Relaxed structures from a DFT study of CoH(PF3)2 adsorbed on Si-terminated CoSi2(111)

They can include metastable forms and reference structures, such as a clean host or a free molecule. Learned potentials proposed many of the starting structures, and made any amorphous part.

A slab (Co37F6HP2Si72), relaxed in rev-vdW-DF2 with the first 54 atoms held:
118
Lattice="11.3475 0 0 -5.6737 9.8272 0 0 0 27.5" pbc="T T F"
Si 0 2.184 6
Si 3.783 2.184 6
Si 7.565 2.184 6
Si -1.891 5.46 6
Si 1.891 5.46 6
Si 5.674 5.46 6
Si -3.782 8.735 6
Si 0 8.735 6
Si 3.783 8.735 6
Co 1.891 1.092 6.772
Co 5.674 1.092 6.772
Co 9.456 1.092 6.772
Co 0 4.368 6.772
Co 3.783 4.368 6.772
Co 7.565 4.368 6.772
Co -1.891 7.643 6.772
Co 1.891 7.643 6.772
Co 5.674 7.643 6.772
Si 0 0 7.544
Si 3.783 0 7.544
Si 7.565 0 7.544
Si -1.891 3.276 7.544
Si 1.891 3.276 7.544
Si 5.674 3.276 7.544
Si -3.783 6.552 7.544
Si 0 6.552 7.544
Si 3.783 6.552 7.544
Si 1.891 1.092 9.088
Si 5.674 1.092 9.088
Si 9.456 1.092 9.088
Si 0 4.368 9.088
Si 3.783 4.368 9.088
Si 7.565 4.368 9.088
Si -1.891 7.643 9.088
Si 1.891 7.643 9.088
Si 5.674 7.643 9.088
Co 0 0 9.861
Co 3.783 0 9.861
Co 7.565 0 9.861
Co -1.891 3.276 9.861
Co 1.891 3.276 9.861
Co 5.674 3.276 9.861
Co -3.783 6.552 9.861
Co 0 6.552 9.861
Co 3.783 6.552 9.861
Si 0 2.184 10.633
Si 3.783 2.184 10.633
Si 7.565 2.184 10.633
Si -1.891 5.46 10.633
Si 1.891 5.46 10.633
Si 5.674 5.46 10.633
Si -3.782 8.735 10.633
Si 0 8.735 10.633
Si 3.783 8.735 10.633
Si -1.858 3.258 12.196
Si 1.917 3.258 12.186
Si 5.692 3.26 12.198
Si -3.757 6.537 12.19
Si 0.024 6.534 12.186
Si 3.812 6.534 12.187
Si -5.651 9.815 12.187
Si -1.863 9.815 12.187
Si 1.919 9.808 12.193
Co 7.589 2.17 12.931
Co -1.871 5.445 12.943
Co 1.916 5.442 12.929
Co 5.702 5.449 12.949
Co -3.76 8.73 12.919
Co 0.019 8.721 12.941
Co 3.813 8.718 12.94
Co 0.034 2.163 12.95
Co 3.795 2.163 12.954
Si 1.91 1.083 13.745
Si 5.693 1.082 13.72
Si 9.475 1.081 13.716
Si 0.021 4.358 13.704
Si 3.802 4.358 13.706
Si 7.584 4.354 13.727
Si -1.871 7.629 13.708
Si 1.911 7.627 13.694
Si 5.694 7.629 13.719
Si 7.58 2.18 15.241
Si 1.91 5.447 15.241
Si -3.764 8.719 15.173
Si 0.022 8.713 15.248
Si 3.791 8.708 15.243
Si 0.027 2.182 15.257
Si 3.783 2.179 15.264
Si -1.876 5.45 15.256
Si 5.696 5.46 15.268
Co 5.699 1.09 16.03
Co 9.457 1.088 16.025
Co 0.016 4.353 16.009
Co 3.798 4.356 16.009
Co 7.58 4.353 16.046
Co 1.906 7.633 15.996
Co -1.922 7.657 16.024
Co 5.742 7.669 16.049
Co 1.902 1.024 16.137
Si 3.855 0.009 16.625
Si 11.29 0.018 16.614
Si -1.882 3.271 16.699
Si 1.903 3.294 16.703
Si 5.685 3.272 16.701
Si 0.02 6.535 16.666
Si 3.785 6.54 16.669
Si 7.595 6.486 16.742
Si 1.899 9.813 16.7
H 1.65 0.495 17.739
Co -3.771 8.64 17.839
P 6.081 8.177 19.228
F -0.747 8.458 19.151
F 4.582 8.675 19.19
P -2.314 8.536 19.33
F 5.8 6.659 19.552
F -2.436 7.307 20.315
F -2.32 9.699 20.393
F -4.987 8.645 20.715

A slab (Co37F6HP2Si72), relaxed in rev-vdW-DF2 with the first 54 atoms held:
118
Lattice="11.3475 0 0 -5.6737 9.8272 0 0 0 27.5" pbc="T T F"
Si 0 2.184 6
Si 3.783 2.184 6
Si 7.565 2.184 6
Si -1.891 5.46 6
Si 1.891 5.46 6
Si 5.674 5.46 6
Si -3.782 8.735 6
Si 0 8.735 6
Si 3.783 8.735 6
Co 1.891 1.092 6.772
Co 5.674 1.092 6.772
Co 9.456 1.092 6.772
Co 0 4.368 6.772
Co 3.783 4.368 6.772
Co 7.565 4.368 6.772
Co -1.891 7.643 6.772
Co 1.891 7.643 6.772
Co 5.674 7.643 6.772
Si 0 0 7.544
Si 3.783 0 7.544
Si 7.565 0 7.544
Si -1.891 3.276 7.544
Si 1.891 3.276 7.544
Si 5.674 3.276 7.544
Si -3.783 6.552 7.544
Si 0 6.552 7.544
Si 3.783 6.552 7.544
Si 1.891 1.092 9.088
Si 5.674 1.092 9.088
Si 9.456 1.092 9.088
Si 0 4.368 9.088
Si 3.783 4.368 9.088
Si 7.565 4.368 9.088
Si -1.891 7.643 9.088
Si 1.891 7.643 9.088
Si 5.674 7.643 9.088
Co 0 0 9.861
Co 3.783 0 9.861
Co 7.565 0 9.861
Co -1.891 3.276 9.861
Co 1.891 3.276 9.861
Co 5.674 3.276 9.861
Co -3.783 6.552 9.861
Co 0 6.552 9.861
Co 3.783 6.552 9.861
Si 0 2.184 10.633
Si 3.783 2.184 10.633
Si 7.565 2.184 10.633
Si -1.891 5.46 10.633
Si 1.891 5.46 10.633
Si 5.674 5.46 10.633
Si -3.782 8.735 10.633
Si 0 8.735 10.633
Si 3.783 8.735 10.633
Si -1.865 3.261 12.19
Si 1.921 3.261 12.187
Si 5.696 3.254 12.196
Si -3.749 6.543 12.197
Si 0.024 6.534 12.187
Si 3.808 6.536 12.193
Si -5.645 9.809 12.187
Si -1.865 9.812 12.185
Si 1.919 9.815 12.186
Co 0.03 2.167 12.919
Co 7.592 2.171 12.944
Co -1.864 5.44 12.95
Co 1.913 5.441 12.94
Co 5.703 5.444 12.931
Co 0.023 8.722 12.93
Co 3.81 8.725 12.941
Co 3.796 2.164 12.95
Co -3.758 8.734 12.953
Si 1.912 1.081 13.743
Si 5.696 1.078 13.705
Si 9.473 1.079 13.71
Si 0.02 4.357 13.719
Si 3.806 4.356 13.715
Si 7.585 4.356 13.728
Si -1.868 7.63 13.706
Si 1.908 7.634 13.694
Si 5.695 7.63 13.719
Si 0.012 2.174 15.173
Si 5.703 5.446 15.241
Si 1.9 5.466 15.243
Si 0.018 8.724 15.241
Si 3.787 8.726 15.248
Si 3.804 2.16 15.257
Si 7.586 2.173 15.257
Si -1.865 5.438 15.268
Si -3.751 8.736 15.263
Co 5.684 1.084 16.01
Co 9.516 1.11 16.027
Co 0.022 4.295 16.049
Co 3.813 4.368 16.023
Co 7.58 4.36 16.049
Co -1.877 7.634 16.009
Co 1.907 7.635 15.996
Co 5.692 7.621 16.028
Co 1.86 1.115 16.135
Si 1.964 3.316 16.609
Si 5.673 9.759 16.623
Si 5.687 3.268 16.698
Si 9.413 3.28 16.747
Si -3.768 6.544 16.703
Si 3.791 6.549 16.696
Si 0.012 6.553 16.669
Si -1.859 9.805 16.706
Si 1.892 9.817 16.668
H 1.528 1.603 17.736
Co -0.055 2.222 17.84
P 0.291 3.751 19.226
F 1.479 4.792 19.189
F 3.962 9.515 19.156
P 10.477 1.012 19.334
F -0.878 4.761 19.542
F 9.465 1.729 20.312
F 0.139 0.445 20.404
F 0.548 3.279 20.716

A slab (Co37F6HP2Si72), relaxed in rev-vdW-DF2 with the first 54 atoms held:
118
Lattice="11.3475 0 0 -5.6737 9.8272 0 0 0 27.5" pbc="T T F"
Si 0 2.184 6
Si 3.783 2.184 6
Si 7.565 2.184 6
Si -1.891 5.46 6
Si 1.891 5.46 6
Si 5.674 5.46 6
Si -3.782 8.735 6
Si 0 8.735 6
Si 3.783 8.735 6
Co 1.891 1.092 6.772
Co 5.674 1.092 6.772
Co 9.456 1.092 6.772
Co 0 4.368 6.772
Co 3.783 4.368 6.772
Co 7.565 4.368 6.772
Co -1.891 7.643 6.772
Co 1.891 7.643 6.772
Co 5.674 7.643 6.772
Si 0 0 7.544
Si 3.783 0 7.544
Si 7.565 0 7.544
Si -1.891 3.276 7.544
Si 1.891 3.276 7.544
Si 5.674 3.276 7.544
Si -3.783 6.552 7.544
Si 0 6.552 7.544
Si 3.783 6.552 7.544
Si 1.891 1.092 9.088
Si 5.674 1.092 9.088
Si 9.456 1.092 9.088
Si 0 4.368 9.088
Si 3.783 4.368 9.088
Si 7.565 4.368 9.088
Si -1.891 7.643 9.088
Si 1.891 7.643 9.088
Si 5.674 7.643 9.088
Co 0 0 9.861
Co 3.783 0 9.861
Co 7.565 0 9.861
Co -1.891 3.276 9.861
Co 1.891 3.276 9.861
Co 5.674 3.276 9.861
Co -3.783 6.552 9.861
Co 0 6.552 9.861
Co 3.783 6.552 9.861
Si 0 2.184 10.633
Si 3.783 2.184 10.633
Si 7.565 2.184 10.633
Si -1.891 5.46 10.633
Si 1.891 5.46 10.633
Si 5.674 5.46 10.633
Si -3.782 8.735 10.633
Si 0 8.735 10.633
Si 3.783 8.735 10.633
Si -1.86 3.255 12.196
Si 1.912 3.261 12.187
Si 5.699 3.261 12.19
Si -3.761 6.544 12.197
Si 0.029 6.537 12.193
Si 3.811 6.535 12.186
Si -5.646 9.814 12.186
Si -1.868 9.809 12.187
Si 1.917 9.814 12.186
Co 0.033 2.164 12.95
Co 3.797 2.167 12.918
Co 7.586 2.173 12.944
Co -1.869 5.446 12.931
Co 1.921 5.442 12.94
Co 5.696 5.44 12.949
Co 0.021 8.726 12.941
Co 3.809 8.722 12.93
Co -3.759 8.734 12.953
Si 1.907 1.08 13.744
Si 5.695 1.081 13.708
Si 9.474 1.079 13.704
Si 0.018 4.356 13.716
Si 3.804 4.357 13.719
Si 7.586 4.358 13.728
Si -1.874 7.631 13.72
Si 1.914 7.634 13.694
Si 5.69 7.631 13.706
Si 3.804 2.176 15.172
Si -1.882 5.448 15.242
Si 1.918 5.466 15.243
Si 0.029 8.728 15.249
Si 3.801 8.726 15.241
Si 0.013 2.16 15.257
Si 7.579 2.175 15.257
Si 5.683 5.44 15.268
Si -3.779 8.736 15.263
Co 5.644 1.111 16.025
Co 9.475 1.085 16.01
Co 3.793 4.296 16.048
Co 0.002 4.368 16.025
Co 7.584 4.362 16.047
Co -1.878 7.622 16.031
Co 1.906 7.636 15.996
Co 5.691 7.635 16.009
Co 1.953 1.116 16.135
Si 1.846 3.316 16.612
Si -1.866 9.759 16.626
Si -1.884 3.27 16.699
Si 5.742 3.283 16.743
Si -3.775 6.543 16.701
Si 0.015 6.551 16.7
Si 3.793 6.555 16.668
Si 1.913 9.818 16.666
Si 5.663 9.807 16.703
H 2.282 1.606 17.739
Co 3.864 2.225 17.839
P 3.513 3.748 19.229
F 2.341 4.807 19.182
F -0.129 9.534 19.158
P 4.671 1.01 19.333
F 4.691 4.738 19.571
F 5.644 1.733 20.346
F 3.647 0.41 20.369
F 3.222 3.268 20.711

A slab (Co37F6HP2Si72), relaxed in rev-vdW-DF2 with the first 54 atoms held:
118
Lattice="11.3475 0 0 -5.6737 9.8272 0 0 0 27.5" pbc="T T F"
Si 0 2.184 6
Si 3.783 2.184 6
Si 7.565 2.184 6
Si -1.891 5.46 6
Si 1.891 5.46 6
Si 5.674 5.46 6
Si -3.782 8.735 6
Si 0 8.735 6
Si 3.783 8.735 6
Co 1.891 1.092 6.772
Co 5.674 1.092 6.772
Co 9.456 1.092 6.772
Co 0 4.368 6.772
Co 3.783 4.368 6.772
Co 7.565 4.368 6.772
Co -1.891 7.643 6.772
Co 1.891 7.643 6.772
Co 5.674 7.643 6.772
Si 0 0 7.544
Si 3.783 0 7.544
Si 7.565 0 7.544
Si -1.891 3.276 7.544
Si 1.891 3.276 7.544
Si 5.674 3.276 7.544
Si -3.783 6.552 7.544
Si 0 6.552 7.544
Si 3.783 6.552 7.544
Si 1.891 1.092 9.088
Si 5.674 1.092 9.088
Si 9.456 1.092 9.088
Si 0 4.368 9.088
Si 3.783 4.368 9.088
Si 7.565 4.368 9.088
Si -1.891 7.643 9.088
Si 1.891 7.643 9.088
Si 5.674 7.643 9.088
Co 0 0 9.861
Co 3.783 0 9.861
Co 7.565 0 9.861
Co -1.891 3.276 9.861
Co 1.891 3.276 9.861
Co 5.674 3.276 9.861
Co -3.783 6.552 9.861
Co 0 6.552 9.861
Co 3.783 6.552 9.861
Si 0 2.184 10.633
Si 3.783 2.184 10.633
Si 7.565 2.184 10.633
Si -1.891 5.46 10.633
Si 1.891 5.46 10.633
Si 5.674 5.46 10.633
Si -3.782 8.735 10.633
Si 0 8.735 10.633
Si 3.783 8.735 10.633
Si -1.871 3.258 12.196
Si 1.927 3.261 12.198
Si 5.7 3.259 12.186
Si -3.754 6.535 12.186
Si 0.025 6.538 12.19
Si 3.806 6.535 12.187
Si -5.647 9.809 12.193
Si -1.868 9.816 12.187
Si 1.919 9.815 12.187
Co 0.027 2.171 12.931
Co -1.864 5.446 12.944
Co 5.698 5.443 12.93
Co 1.91 5.45 12.949
Co -3.753 8.72 12.941
Co 0.023 8.731 12.919
Co 3.8 8.72 12.941
Co 3.818 2.165 12.952
Co 7.579 2.164 12.951
Si 1.912 1.081 13.719
Si 5.694 1.084 13.744
Si 9.477 1.083 13.716
Si 0.019 4.355 13.728
Si 3.802 4.359 13.706
Si 7.583 4.36 13.704
Si -1.873 7.628 13.71
Si 1.909 7.632 13.718
Si 5.695 7.628 13.694
Si 0.021 2.182 15.241
Si 5.69 5.448 15.241
Si -3.77 8.713 15.248
Si 0.014 8.721 15.173
Si 3.809 8.71 15.243
Si 3.816 2.18 15.263
Si 7.572 2.185 15.257
Si -1.874 5.453 15.257
Si 1.902 5.461 15.267
Co 1.897 1.09 16.03
Co 9.486 1.091 16.024
Co 0.015 4.354 16.047
Co 3.795 4.358 16.008
Co 7.578 4.354 16.01
Co 5.688 7.635 15.996
Co -1.83 7.659 16.027
Co 1.854 7.671 16.047
Co 5.694 1.027 16.136
Si 3.736 0.011 16.628
Si 7.649 0.02 16.611
Si -1.879 3.272 16.696
Si 1.901 3.273 16.703
Si 5.68 3.296 16.704
Si -0.006 6.488 16.744
Si 3.801 6.541 16.669
Si 7.566 6.538 16.667
Si -5.662 9.815 16.7
H 5.948 0.499 17.737
Co 0.02 8.644 17.839
P 1.517 8.181 19.225
F -3 8.457 19.159
F 3.02 8.669 19.18
P -1.434 8.552 19.335
F 1.788 6.665 19.562
F -1.302 7.339 20.339
F -1.436 9.73 20.381
F 1.245 8.667 20.708

A slab (Co37F6HP2Si72), relaxed in rev-vdW-DF2 with the first 54 atoms held:
118
Lattice="11.3475 0 0 -5.6737 9.8272 0 0 0 27.5" pbc="T T F"
Si 0 2.184 6
Si 3.783 2.184 6
Si 7.565 2.184 6
Si -1.891 5.46 6
Si 1.891 5.46 6
Si 5.674 5.46 6
Si -3.782 8.735 6
Si 0 8.735 6
Si 3.783 8.735 6
Co 1.891 1.092 6.772
Co 5.674 1.092 6.772
Co 9.456 1.092 6.772
Co 0 4.368 6.772
Co 3.783 4.368 6.772
Co 7.565 4.368 6.772
Co -1.891 7.643 6.772
Co 1.891 7.643 6.772
Co 5.674 7.643 6.772
Si 0 0 7.544
Si 3.783 0 7.544
Si 7.565 0 7.544
Si -1.891 3.276 7.544
Si 1.891 3.276 7.544
Si 5.674 3.276 7.544
Si -3.783 6.552 7.544
Si 0 6.552 7.544
Si 3.783 6.552 7.544
Si 1.891 1.092 9.088
Si 5.674 1.092 9.088
Si 9.456 1.092 9.088
Si 0 4.368 9.088
Si 3.783 4.368 9.088
Si 7.565 4.368 9.088
Si -1.891 7.643 9.088
Si 1.891 7.643 9.088
Si 5.674 7.643 9.088
Co 0 0 9.861
Co 3.783 0 9.861
Co 7.565 0 9.861
Co -1.891 3.276 9.861
Co 1.891 3.276 9.861
Co 5.674 3.276 9.861
Co -3.783 6.552 9.861
Co 0 6.552 9.861
Co 3.783 6.552 9.861
Si 0 2.184 10.633
Si 3.783 2.184 10.633
Si 7.565 2.184 10.633
Si -1.891 5.46 10.633
Si 1.891 5.46 10.633
Si 5.674 5.46 10.633
Si -3.782 8.735 10.633
Si 0 8.735 10.633
Si 3.783 8.735 10.633
Si -1.861 3.258 12.198
Si 1.916 3.253 12.18
Si 5.711 3.257 12.182
Si -3.73 6.549 12.192
Si 0.017 6.54 12.191
Si 3.815 6.544 12.183
Si -5.641 9.812 12.196
Si -1.859 9.788 12.191
Si 1.925 9.815 12.197
Co 3.809 2.135 12.915
Co 1.897 5.455 12.919
Co 5.732 5.464 12.913
Co 0.034 8.718 12.947
Co 0.027 2.17 12.961
Co 7.59 2.173 12.964
Co -1.862 5.443 12.952
Co -3.756 8.727 12.953
Co 3.81 8.723 12.958
Si 3.812 4.355 13.571
Si 1.915 1.084 13.73
Si 5.695 1.075 13.711
Si 9.477 1.081 13.725
Si 0.024 4.359 13.72
Si 7.589 4.361 13.723
Si -1.868 7.633 13.719
Si 1.914 7.626 13.715
Si 5.698 7.632 13.716
Si 3.819 2.153 15.233
Si 1.913 5.442 15.236
Si 5.713 5.452 15.23
Si 0.02 2.171 15.283
Si 7.596 2.179 15.291
Si -1.865 5.436 15.274
Si -3.773 8.736 15.272
Si 0.045 8.726 15.267
Si 3.81 8.733 15.281
Co 3.817 4.335 15.775
Co 5.704 1.108 16.017
Co 9.482 1.082 16.035
Co 0.05 4.343 16.029
Co 7.569 4.352 16.039
Co -1.867 7.633 16.019
Co 1.948 7.61 16.022
Co 5.672 7.623 16.026
Co 1.916 1.132 16.052
Si -1.87 3.293 16.694
Si -3.773 6.547 16.692
Si 0.029 6.543 16.687
Si -5.63 9.811 16.696
Si -1.877 9.82 16.651
Si 1.891 9.802 16.687
Si 5.591 3.341 16.818
Si 2.021 3.357 16.832
Si 3.808 6.386 16.758
Co 3.799 4.332 18.238
H 2.243 4.143 18.399
F 4.361 1.278 19.286
P 4.255 2.83 19.592
P 3.899 5.877 19.614
F 5.167 6.82 19.717
F 2.776 6.989 19.701
F 5.601 2.959 20.407
F 3.265 2.688 20.814
F 3.855 5.479 21.149
